Relaxed crystal structures

Lu2IrIn (P4/mmm), relaxed in r2SCAN+rVV10:
{"group": "P4/mmm", "cell": {"a": 3.311, "c": 7.845}, "sites": [["Lu", "2g", 0, 0, 0.2123], ["Ir", "1c", 0.5, 0.5, 0], ["In", "1d", 0.5, 0.5, 0.5]]}

Lu2OsIn (P4/mmm), relaxed in r2SCAN+rVV10:
{"group": "P4/mmm", "cell": {"a": 3.391, "c": 7.376}, "sites": [["Lu", "2g", 0, 0, 0.2144], ["Os", "1c", 0.5, 0.5, 0], ["In", "1d", 0.5, 0.5, 0.5]]}

Lu2RhTl (P4/mmm), relaxed in r2SCAN+rVV10:
{"group": "P4/mmm", "cell": {"a": 3.37, "c": 7.622}, "sites": [["Lu", "2g", 0, 0, 0.2141], ["Rh", "1c", 0.5, 0.5, 0], ["Tl", "1d", 0.5, 0.5, 0.5]]}

Lu3Ru2Cd (P4/mmm), relaxed in r2SCAN+rVV10:
{"group": "P4/mmm", "cell": {"a": 3.342, "c": 10.712}, "sites": [["Lu", "1a", 0, 0, 0], ["Lu", "2g", 0, 0, 0.3008], ["Ru", "2h", 0.5, 0.5, 0.1578], ["Cd", "1d", 0.5, 0.5, 0.5]]}

Lu3Rh2Cd (P4/mmm), relaxed in r2SCAN+rVV10:
{"group": "P4/mmm", "cell": {"a": 3.344, "c": 10.78}, "sites": [["Lu", "1a", 0, 0, 0], ["Lu", "2g", 0, 0, 0.3064], ["Rh", "2h", 0.5, 0.5, 0.1569], ["Cd", "1d", 0.5, 0.5, 0.5]]}

Lu3Co2Ga3 (Cmcm), relaxed in r2SCAN+rVV10:
{"group": "Cmcm", "cell": {"a": 4.177, "b": 10.064, "c": 13.766}, "sites": [["Lu", "4c", 0, 0.1257, 0.25], ["Lu", "8f", 0, 0.411, 0.108], ["Co", "8f", 0, 0.2869, 0.588], ["Ga", "4c", 0, 0.8249, 0.25], ["Ga", "8f", 0, 0.1187, 0.0413]]}

Lu2IrIn (Fm-3m), relaxed in r2SCAN+rVV10:
{"group": "Fm-3m", "cell": {"a": 6.945}, "sites": [["Lu", "8c", 0.25, 0.25, 0.25], ["Ir", "4a", 0, 0, 0], ["In", "4b", 0.5, 0.5, 0.5]]}
